Relaxed structures: In0.25Ga0.75As/In0.25Al0.1875Ga0.5625As on GaAs(001)

Each layer is strained to the substrate's lattice, and an alloy is one quasirandom cell.

Bulk In0.25Al0.1875Ga0.5625As, strained in its (001) plane (3 Al, 16 As, 9 Ga and 4 In atoms), relaxed in r2SCAN+rVV10:
32
Lattice="7.9917 0 0 0 7.9917 0 0 0 11.7336" pbc="T T T"
Ga 4.012 4.015 0.694
Ga 7.979 4.014 0.698
In 4.02 7.981 0.714
In 7.968 7.98 0.711
As 1.988 4.085 2.085
As 6.01 3.999 2.168
As 1.996 7.894 2.295
As 5.996 0.009 2.39
In 1.975 2.054 3.696
Al 6.017 2.057 3.696
Ga 1.978 5.931 3.692
Al 6.011 5.944 3.686
As 3.995 5.883 5.068
As 4.092 2.105 5.158
As 7.989 5.973 5.161
As 7.898 2.004 5.252
Ga 4.005 4.016 6.621
Ga 7.981 4.01 6.627
In 4.007 7.967 6.619
Ga 7.981 7.967 6.637
As 1.999 3.997 8.026
As 5.991 4.005 8.04
As 1.913 0 8.151
As 6.082 7.982 8.171
Ga 1.984 2.046 9.512
Al 6.007 2.044 9.508
Ga 1.983 5.948 9.506
Ga 6.006 5.945 9.5
As 3.999 2.089 10.915
As 7.987 2.101 10.935
As 4.008 5.911 10.893
As 7.978 5.896 10.912

A superlattice of the two layers (5 Al, 48 As, 29 Ga and 14 In atoms), relaxed in r2SCAN:
96
Lattice="7.9917 0 0 0 7.9917 0 0 0 35.1898" pbc="T T T"
Ga 7.931 4.015 0.746
Ga 4.065 7.971 0.71
In 7.933 7.965 0.683
Ga 4.052 4.01 0.76
As 1.99 4 2.042
As 2.091 -0.001 2.087
As 5.994 4.011 2.264
As 5.914 7.983 2.311
In 2.007 2.012 3.681
Ga 5.979 2.01 3.709
In 2.009 5.983 3.686
Ga 5.98 5.988 3.705
As 4.079 2.007 5.23
As 7.905 1.998 5.212
As 4.094 5.987 5.211
As 7.892 5.998 5.192
Ga 4.041 4.01 6.61
Ga 7.942 4.011 6.61
Ga 4.044 7.98 6.612
Ga 7.944 7.981 6.611
As 2.008 4.082 7.942
As 1.999 7.907 7.953
As 5.994 0.004 8.082
As 5.979 3.997 8.071
In 2.022 2.004 9.479
Ga 5.981 2.007 9.479
Ga 2.021 5.987 9.459
Ga 5.985 5.991 9.473
As 7.988 5.927 10.842
As 7.89 2.074 10.935
As 4.017 6.01 10.923
As 4.108 1.984 11.014
Ga 4.045 4.016 12.353
Ga 7.937 4.022 12.351
Ga 4.06 7.975 12.414
In 7.942 7.971 12.429
As 1.995 4.002 13.65
As 2.107 0.002 13.827
As 5.988 4.017 13.849
As 5.899 7.986 14.026
In 2.021 2.066 15.355
Ga 5.969 2.063 15.356
In 2.023 5.933 15.358
Ga 5.969 5.941 15.352
As 7.895 2.088 16.843
As 7.884 5.91 16.82
As 4.092 2.114 16.903
As 4.106 5.88 16.883
Ga 7.935 4.013 18.325
Ga 4.057 4.01 18.413
In 4.059 7.98 18.379
In 7.925 7.98 18.361
As 1.968 4.08 19.701
As 6.034 3.997 19.873
As 1.99 7.891 19.902
As 5.999 0.007 20.083
In 1.964 2.049 21.314
Ga 1.963 5.929 21.309
Al 6.022 2.053 21.373
Al 6.014 5.944 21.362
As 3.976 5.877 22.699
As 4.074 2.105 22.791
As 0.005 5.972 22.804
As 7.91 1.999 22.897
In 3.999 7.964 24.242
Ga 3.996 4.014 24.253
Ga 7.984 4.007 24.26
Ga 7.985 7.962 24.27
As 1.994 3.996 25.652
As 5.99 4.003 25.661
As 1.909 7.989 25.773
As 6.082 7.978 25.786
Ga 1.975 2.042 27.121
Al 6.011 2.039 27.119
Ga 1.974 5.948 27.118
Ga 6.009 5.944 27.115
As 3.993 2.075 28.499
As 4 5.92 28.48
As 7.979 5.891 28.533
As 7.988 2.104 28.553
Ga 4 4.011 29.974
In 4.006 7.981 30.041
Ga 7.983 4.012 30.059
In 7.976 7.98 30.053
As 2.029 4.08 31.414
As 5.956 3.999 31.457
As 2.001 7.894 31.644
As 5.986 0.009 31.698
In 2.028 2.06 33.04
Al 5.966 2.067 32.975
Ga 2.032 5.92 33.028
Al 5.973 5.935 32.966
As 7.968 5.863 34.357
As 7.866 2.121 34.45
As 4.037 5.961 34.466
As 4.126 2.02 34.554
